Relaxed structures from a DFT study of the ligand transfer F* + NbCl5 → Cl* + NbFCl4, which hands Cl to a top Zn atom (originally bonded to 4 F and 1 O) on fluorinated wurtzite ZnO(10-10), with 11.9 F per nm²

They can include metastable forms and reference structures, such as a clean host or a free molecule. Learned potentials proposed many of the starting structures, and made any amorphous part.

A slab (Cl5F32NbO48Zn64), relaxed in r2SCAN+rVV10 with the first 72 atoms held:
150
Lattice="12.232 0 0 -5.4269 10.9622 0 0 0 30" pbc="T T F"
F 7.604 2.604 6
F 3.189 5.344 6
F -1.225 8.085 6
F 6.592 10.825 6
F 5.708 0.108 6.566
F 1.293 2.848 6.566
F 9.11 5.589 6.566
F 4.696 8.329 6.566
Zn 0.763 1.065 7.164
Zn 8.58 3.806 7.164
Zn 4.166 6.546 7.164
Zn -0.249 9.287 7.164
Zn 6.806 1.475 7.353
Zn 2.391 4.216 7.353
Zn -2.023 6.957 7.353
Zn 5.794 9.697 7.353
O 2.419 0.333 7.753
O 10.237 3.073 7.753
O 5.822 5.814 7.753
O 1.407 8.554 7.753
F 8.484 0.379 7.923
F 4.069 3.119 7.923
F -0.345 5.86 7.923
F 7.472 8.6 7.923
O 11.643 0.29 8.563
Zn 10.093 1.431 8.645
O 7.228 3.031 8.563
Zn 5.678 4.171 8.645
O 2.813 5.771 8.563
Zn 1.264 6.912 8.645
O -1.601 8.512 8.563
Zn -3.151 9.652 8.645
Zn 3.641 1.34 8.679
Zn -0.774 4.081 8.679
Zn 7.043 6.822 8.679
Zn 2.629 9.562 8.679
F 5.519 0.695 8.988
F 1.105 3.436 8.988
F 8.922 6.176 8.988
F 4.507 8.917 8.988
Zn 12.2 0.006 10.413
Zn 7.785 2.747 10.413
Zn 3.371 5.487 10.413
Zn -1.044 8.228 10.413
O 9.46 1.704 10.505
O 5.045 4.444 10.505
O 0.63 7.185 10.505
O -3.784 9.925 10.505
O 3.331 1.725 10.573
O -1.083 4.466 10.573
O 6.734 7.206 10.573
O 2.319 9.947 10.573
Zn 6.114 0.017 10.766
Zn 1.699 2.757 10.766
Zn -2.716 5.498 10.766
Zn 5.102 8.238 10.766
Zn 9.171 0.023 11.44
Zn 10.832 2.724 11.447
Zn 4.756 2.763 11.44
Zn 0.342 5.504 11.44
Zn 6.417 5.465 11.447
Zn -4.073 8.244 11.44
Zn 2.002 8.205 11.447
Zn -2.412 10.946 11.447
O 0.27 1.677 11.48
O 6.446 1.766 11.519
O 8.087 4.417 11.48
O 2.031 4.507 11.519
O -2.384 7.247 11.519
O 3.673 7.158 11.48
O -0.742 9.898 11.48
O 5.433 9.988 11.519
O 2.493 0.292 13.346
O 8.656 0.385 13.311
Zn 0.797 1.301 13.336
O 10.296 3.034 13.343
O 4.26 3.134 13.32
Zn 8.608 4.066 13.349
O 5.884 5.77 13.348
O -0.144 5.88 13.309
Zn 4.199 6.801 13.348
O 1.467 8.508 13.347
O 7.655 8.617 13.307
Zn -0.211 9.549 13.344
Zn 6.979 1.413 13.378
Zn 2.58 4.155 13.378
Zn -1.828 6.888 13.368
Zn 5.975 9.632 13.372
Zn -0.474 4.107 14.006
Zn 7.315 6.862 14.038
Zn 2.902 9.593 14.05
Zn 3.91 1.391 14.073
O 5.545 0.338 14.211
O 1.144 3.053 14.171
O 8.954 5.832 14.183
O 4.545 8.562 14.197
O 11.676 0.329 14.344
O 7.255 3.077 14.335
O 2.86 5.814 14.345
O -1.571 8.558 14.33
Zn 9.996 1.363 14.417
Zn 1.186 6.845 14.447
Zn -3.249 9.593 14.422
Zn 5.58 4.116 14.461
F -1.077 4.859 15.75
F 6.744 7.54 15.831
F 2.287 10.19 15.85
F 3.312 2.052 15.864
Zn 1.422 2.668 16.073
Zn 9.266 5.453 16.07
Zn 4.861 8.176 16.085
Zn 0.415 10.927 16.103
Zn 0.075 0.055 16.203
Zn 7.879 2.787 16.196
Zn 3.462 5.502 16.234
Zn -0.955 8.305 16.177
O 9.418 1.622 16.263
O 5.041 4.408 16.323
O 0.604 7.174 16.31
O -3.79 9.888 16.279
F 1.672 4.55 16.6
F 6.274 1.725 16.849
F -2.536 7.217 16.882
F 5.275 9.943 16.891
O 8.082 4.45 17.024
O 3.602 7.21 17.001
O 0.2 1.72 17.06
O -0.765 9.924 17.092
Zn 0.1 5.552 17.381
Zn 9.025 0.081 17.47
Zn 8.029 8.319 17.468
Zn 10.761 2.425 17.645
Zn 4.623 2.864 17.567
Zn 1.979 7.974 17.593
Zn 6.441 5.163 17.672
Zn -2.426 10.652 17.675
F -1.124 4.267 18.153
F 3.566 1.433 18.315
F 6.947 6.95 18.265
F 2.504 9.707 18.299
F 3.227 4.272 18.605
F 9.846 1.195 18.828
F 5.839 3.73 18.821
F -3.385 9.425 18.832
Cl 1.044 6.57 19.272
Cl 1.03 3.298 20.178
Cl 4.324 6.424 20.172
Nb 2.872 4.655 20.502
Cl 4.241 3.159 21.433
Cl 1.991 5.596 22.385

A slab (Cl5F32NbO48Zn64), relaxed in r2SCAN+rVV10 with the first 72 atoms held:
150
Lattice="12.232 0 0 -5.4269 10.9622 0 0 0 30" pbc="T T F"
F 7.604 2.604 6
F 3.189 5.344 6
F -1.225 8.085 6
F 6.592 10.825 6
F 5.708 0.108 6.566
F 1.293 2.848 6.566
F 9.11 5.589 6.566
F 4.696 8.329 6.566
Zn 0.763 1.065 7.164
Zn 8.58 3.806 7.164
Zn 4.166 6.546 7.164
Zn -0.249 9.287 7.164
Zn 6.806 1.475 7.353
Zn 2.391 4.216 7.353
Zn -2.023 6.957 7.353
Zn 5.794 9.697 7.353
O 2.419 0.333 7.753
O 10.237 3.073 7.753
O 5.822 5.814 7.753
O 1.407 8.554 7.753
F 8.484 0.379 7.923
F 4.069 3.119 7.923
F -0.345 5.86 7.923
F 7.472 8.6 7.923
O 11.643 0.29 8.563
Zn 10.093 1.431 8.645
O 7.228 3.031 8.563
Zn 5.678 4.171 8.645
O 2.813 5.771 8.563
Zn 1.264 6.912 8.645
O -1.601 8.512 8.563
Zn -3.151 9.652 8.645
Zn 3.641 1.34 8.679
Zn -0.774 4.081 8.679
Zn 7.043 6.822 8.679
Zn 2.629 9.562 8.679
F 5.519 0.695 8.988
F 1.105 3.436 8.988
F 8.922 6.176 8.988
F 4.507 8.917 8.988
Zn 12.2 0.006 10.413
Zn 7.785 2.747 10.413
Zn 3.371 5.487 10.413
Zn -1.044 8.228 10.413
O 9.46 1.704 10.505
O 5.045 4.444 10.505
O 0.63 7.185 10.505
O -3.784 9.925 10.505
O 3.331 1.725 10.573
O -1.083 4.466 10.573
O 6.734 7.206 10.573
O 2.319 9.947 10.573
Zn 6.114 0.017 10.766
Zn 1.699 2.757 10.766
Zn -2.716 5.498 10.766
Zn 5.102 8.238 10.766
Zn 9.171 0.023 11.44
Zn 10.832 2.724 11.447
Zn 4.756 2.763 11.44
Zn 0.342 5.504 11.44
Zn 6.417 5.465 11.447
Zn -4.073 8.244 11.44
Zn 2.002 8.205 11.447
Zn -2.412 10.946 11.447
O 0.27 1.677 11.48
O 6.446 1.766 11.519
O 8.087 4.417 11.48
O 2.031 4.507 11.519
O -2.384 7.247 11.519
O 3.673 7.158 11.48
O -0.742 9.898 11.48
O 5.433 9.988 11.519
O 2.484 0.286 13.344
O 8.663 0.388 13.307
Zn 0.806 1.326 13.343
O 10.308 3.043 13.346
O 4.243 3.135 13.307
Zn 8.614 4.058 13.341
O 5.876 5.772 13.34
O -0.141 5.878 13.326
Zn 4.188 6.8 13.347
O 7.665 8.606 13.311
Zn -0.207 9.546 13.346
Zn 6.994 1.421 13.367
Zn 2.562 4.156 13.382
Zn -1.835 6.881 13.374
O 1.473 8.501 13.36
Zn 5.989 9.622 13.364
Zn 3.913 1.378 14.047
Zn 7.323 6.85 14.037
Zn 2.904 9.599 14.045
Zn -0.497 4.13 14.067
O 5.559 0.352 14.174
O 1.13 3.076 14.215
O 8.953 5.807 14.186
O 4.543 8.563 14.189
O 11.665 0.337 14.306
O 7.269 3.073 14.347
O 2.831 5.823 14.346
O -1.533 8.534 14.334
Zn 9.997 1.371 14.405
Zn 5.585 4.104 14.419
Zn -3.209 9.568 14.426
Zn 1.157 6.861 14.49
F 3.333 2.052 15.831
F -1.084 4.882 15.834
F 6.712 7.476 15.826
F 2.295 10.245 15.841
Zn 0.066 0.034 16.139
Zn 1.439 2.688 16.109
Zn 9.236 5.443 16.089
Zn 4.852 8.171 16.071
Zn 0.431 10.961 16.07
Zn 7.913 2.801 16.202
Zn 3.482 5.515 16.19
Zn -0.945 8.277 16.23
O -3.829 9.862 16.245
O 9.451 1.637 16.262
O 5.035 4.384 16.271
O 0.631 7.159 16.403
F -2.66 7.285 16.691
F 1.839 4.481 16.823
F 6.302 1.737 16.902
F 5.273 9.939 16.861
O -0.888 10.015 16.907
O 3.656 7.178 17.037
O 0.281 1.64 17.073
O 8.05 4.451 17.074
Zn 9.038 0.078 17.444
Zn 4.617 2.831 17.478
Zn 0.151 5.569 17.526
Zn 7.98 8.324 17.451
Zn -2.502 10.696 17.63
Zn 10.837 2.328 17.655
Zn 6.386 5.178 17.655
Zn 2.032 7.92 17.69
F -0.829 4.069 18.212
F 3.498 1.491 18.273
F 6.919 6.954 18.278
F 2.571 9.68 18.282
F 9.854 1.156 18.829
F 5.423 3.967 18.825
F -1.243 6.708 18.8
F -3.425 9.452 18.801
Cl 1.553 6.325 19.379
Cl -0.109 9.207 19.768
Nb -0.758 7.149 20.661
Cl -0.944 4.906 21.123
Cl -2.771 7.784 21.413
Cl 0.575 7.496 22.482

A slab (Cl5F32NbO48Zn64), relaxed in r2SCAN+rVV10 with the first 72 atoms held:
150
Lattice="12.232 0 0 -5.4269 10.9622 0 0 0 30" pbc="T T F"
F 7.604 2.604 6
F 3.189 5.344 6
F -1.225 8.085 6
F 6.592 10.825 6
F 5.708 0.108 6.566
F 1.293 2.848 6.566
F 9.11 5.589 6.566
F 4.696 8.329 6.566
Zn 0.763 1.065 7.164
Zn 8.58 3.806 7.164
Zn 4.166 6.546 7.164
Zn -0.249 9.287 7.164
Zn 6.806 1.475 7.353
Zn 2.391 4.216 7.353
Zn -2.023 6.957 7.353
Zn 5.794 9.697 7.353
O 2.419 0.333 7.753
O 10.237 3.073 7.753
O 5.822 5.814 7.753
O 1.407 8.554 7.753
F 8.484 0.379 7.923
F 4.069 3.119 7.923
F -0.345 5.86 7.923
F 7.472 8.6 7.923
O 11.643 0.29 8.563
Zn 10.093 1.431 8.645
O 7.228 3.031 8.563
Zn 5.678 4.171 8.645
O 2.813 5.771 8.563
Zn 1.264 6.912 8.645
O -1.601 8.512 8.563
Zn -3.151 9.652 8.645
Zn 3.641 1.34 8.679
Zn -0.774 4.081 8.679
Zn 7.043 6.822 8.679
Zn 2.629 9.562 8.679
F 5.519 0.695 8.988
F 1.105 3.436 8.988
F 8.922 6.176 8.988
F 4.507 8.917 8.988
Zn 12.2 0.006 10.413
Zn 7.785 2.747 10.413
Zn 3.371 5.487 10.413
Zn -1.044 8.228 10.413
O 9.46 1.704 10.505
O 5.045 4.444 10.505
O 0.63 7.185 10.505
O -3.784 9.925 10.505
O 3.331 1.725 10.573
O -1.083 4.466 10.573
O 6.734 7.206 10.573
O 2.319 9.947 10.573
Zn 6.114 0.017 10.766
Zn 1.699 2.757 10.766
Zn -2.716 5.498 10.766
Zn 5.102 8.238 10.766
Zn 9.171 0.023 11.44
Zn 10.832 2.724 11.447
Zn 4.756 2.763 11.44
Zn 0.342 5.504 11.44
Zn 6.417 5.465 11.447
Zn -4.073 8.244 11.44
Zn 2.002 8.205 11.447
Zn -2.412 10.946 11.447
O 0.27 1.677 11.48
O 6.446 1.766 11.519
O 8.087 4.417 11.48
O 2.031 4.507 11.519
O -2.384 7.247 11.519
O 3.673 7.158 11.48
O -0.742 9.898 11.48
O 5.433 9.988 11.519
O 2.487 0.287 13.342
O 8.657 0.382 13.313
Zn 0.811 1.326 13.339
O 10.308 3.042 13.345
O 4.246 3.137 13.308
Zn 8.612 4.051 13.336
O 5.876 5.772 13.339
O -0.146 5.87 13.333
Zn 4.188 6.806 13.349
O 7.666 8.606 13.31
Zn -0.195 9.549 13.343
Zn 6.993 1.421 13.37
Zn 2.563 4.157 13.38
Zn -1.831 6.888 13.374
O 1.477 8.496 13.363
Zn 5.987 9.617 13.363
Zn 3.917 1.378 14.041
Zn 7.324 6.85 14.035
Zn -0.502 4.126 14.082
Zn 2.896 9.599 14.07
O 5.562 0.352 14.183
O 1.131 3.075 14.212
O 8.955 5.802 14.167
O 4.54 8.567 14.194
O 11.661 0.34 14.289
O 2.829 5.824 14.339
O -1.517 8.54 14.332
Zn 9.995 1.371 14.398
O 7.273 3.07 14.356
Zn 5.589 4.105 14.42
Zn -3.198 9.562 14.417
Zn 1.152 6.856 14.496
F 3.348 2.044 15.831
F 6.703 7.466 15.82
F -1.102 4.816 15.876
F 2.266 10.216 15.874
Zn 0.072 0.036 16.109
Zn 5.835 0.003 16.083
Zn 1.452 2.69 16.102
Zn 9.221 5.44 16.065
Zn 4.853 8.174 16.079
Zn 7.926 2.794 16.21
Zn 3.48 5.518 16.183
Zn -0.946 8.297 16.243
O -3.828 9.865 16.227
O 9.478 1.643 16.266
O 5.039 4.392 16.271
O 0.609 7.145 16.406
F -2.702 7.309 16.585
F 1.84 4.484 16.799
F 6.305 1.742 16.904
F 5.312 9.935 16.853
O -0.917 10.033 16.931
O 3.631 7.186 17.017
O 0.323 1.619 17.072
O 8.061 4.448 17.08
Zn 9.098 0.101 17.452
Zn 4.622 2.842 17.478
Zn 0.15 5.568 17.546
Zn 7.984 8.34 17.452
Zn 6.395 5.184 17.649
Zn -2.546 10.744 17.599
Zn 10.89 2.333 17.657
Zn 2.029 7.967 17.669
F 3.494 1.515 18.28
F -0.708 4.022 18.288
F 6.925 6.961 18.267
F 2.768 9.663 18.316
F 9.898 1.193 18.843
F 5.435 3.974 18.826
F -3.468 9.509 18.795
F 0.448 8.724 18.962
Cl -1.589 6.712 19.148
Cl 1.659 6.169 19.37
Nb -0.008 7.824 20.619
Cl -1.514 9.324 21.344
Cl 1.876 8.691 21.561
Cl -0.275 6.153 22.142

A slab (ClF31O48Zn64), relaxed in r2SCAN+rVV10 with the first 72 atoms held:
144
Lattice="12.232 0 0 -5.4269 10.9622 0 0 0 30" pbc="T T F"
F 7.604 2.604 6
F 3.189 5.344 6
F -1.225 8.085 6
F 6.592 10.825 6
F 5.708 0.108 6.566
F 1.293 2.848 6.566
F 9.11 5.589 6.566
F 4.696 8.329 6.566
Zn 0.763 1.065 7.164
Zn 8.58 3.806 7.164
Zn 4.166 6.546 7.164
Zn -0.249 9.287 7.164
Zn 6.806 1.475 7.353
Zn 2.391 4.216 7.353
Zn -2.023 6.957 7.353
Zn 5.794 9.697 7.353
O 2.419 0.333 7.753
O 10.237 3.073 7.753
O 5.822 5.814 7.753
O 1.407 8.554 7.753
F 8.484 0.379 7.923
F 4.069 3.119 7.923
F -0.345 5.86 7.923
F 7.472 8.6 7.923
O 11.643 0.29 8.563
Zn 10.093 1.431 8.645
O 7.228 3.031 8.563
Zn 5.678 4.171 8.645
O 2.813 5.771 8.563
Zn 1.264 6.912 8.645
O -1.601 8.512 8.563
Zn -3.151 9.652 8.645
Zn 3.641 1.34 8.679
Zn -0.774 4.081 8.679
Zn 7.043 6.822 8.679
Zn 2.629 9.562 8.679
F 5.519 0.695 8.988
F 1.105 3.436 8.988
F 8.922 6.176 8.988
F 4.507 8.917 8.988
Zn 12.2 0.006 10.413
Zn 7.785 2.747 10.413
Zn 3.371 5.487 10.413
Zn -1.044 8.228 10.413
O 9.46 1.704 10.505
O 5.045 4.444 10.505
O 0.63 7.185 10.505
O -3.784 9.925 10.505
O 3.331 1.725 10.573
O -1.083 4.466 10.573
O 6.734 7.206 10.573
O 2.319 9.947 10.573
Zn 6.114 0.017 10.766
Zn 1.699 2.757 10.766
Zn -2.716 5.498 10.766
Zn 5.102 8.238 10.766
Zn 9.171 0.023 11.44
Zn 10.832 2.724 11.447
Zn 4.756 2.763 11.44
Zn 0.342 5.504 11.44
Zn 6.417 5.465 11.447
Zn -4.073 8.244 11.44
Zn 2.002 8.205 11.447
Zn -2.412 10.946 11.447
O 0.27 1.677 11.48
O 6.446 1.766 11.519
O 8.087 4.417 11.48
O 2.031 4.507 11.519
O -2.384 7.247 11.519
O 3.673 7.158 11.48
O -0.742 9.898 11.48
O 5.433 9.988 11.519
O 2.483 0.292 13.344
O 8.663 0.39 13.306
Zn 0.799 1.325 13.346
O 10.297 3.038 13.342
O 4.25 3.13 13.308
Zn 8.611 4.069 13.348
O 5.884 5.776 13.342
O -0.163 5.872 13.306
Zn 4.199 6.807 13.347
O 1.469 8.515 13.34
O 7.657 8.611 13.309
Zn -0.216 9.548 13.349
Zn 6.985 1.41 13.376
Zn 2.572 4.149 13.375
Zn -1.842 6.891 13.377
Zn 5.977 9.628 13.375
Zn -0.499 4.121 14.044
Zn 2.904 9.598 14.045
Zn 3.914 1.379 14.053
Zn 7.317 6.86 14.052
O 5.55 0.341 14.21
O 1.134 3.08 14.209
O 8.953 5.822 14.211
O 4.54 8.561 14.21
O 11.678 0.332 14.334
O 7.256 3.078 14.334
O 2.847 5.814 14.335
O -1.56 8.551 14.345
Zn 10.001 1.366 14.414
Zn 5.578 4.113 14.426
Zn 1.17 6.85 14.422
Zn -3.238 9.585 14.425
F 3.316 2.059 15.831
F -1.087 4.817 15.822
F 6.717 7.533 15.831
F 2.305 10.259 15.824
Zn 1.431 2.706 16.105
Zn 9.251 5.444 16.107
Zn 4.836 8.189 16.108
Zn 0.428 10.925 16.104
Zn 0.086 0.051 16.187
Zn 7.895 2.801 16.186
Zn 3.464 5.549 16.196
Zn -0.919 8.268 16.203
O 9.438 1.653 16.259
O 5.013 4.405 16.272
O 0.629 7.125 16.278
O -3.798 9.868 16.272
F 6.278 1.741 16.873
F 1.84 4.486 16.882
F -2.544 7.213 16.883
F 5.269 9.962 16.879
O 0.229 1.702 17.061
O 8.033 4.454 17.055
O 3.608 7.209 17.059
O -0.777 9.926 17.061
Zn 9.022 0.103 17.46
Zn 4.61 2.835 17.467
Zn 0.157 5.567 17.466
Zn 8.018 8.309 17.474
Zn 10.795 2.408 17.654
Zn 6.379 5.173 17.659
Zn 1.968 7.942 17.681
Zn -2.434 10.645 17.66
F -0.959 4.188 18.236
F 3.53 1.461 18.257
F 6.909 6.954 18.259
F 2.491 9.735 18.264
F 9.827 1.214 18.823
F 5.422 3.954 18.822
F -3.384 9.421 18.823
Cl 0.806 6.812 19.28
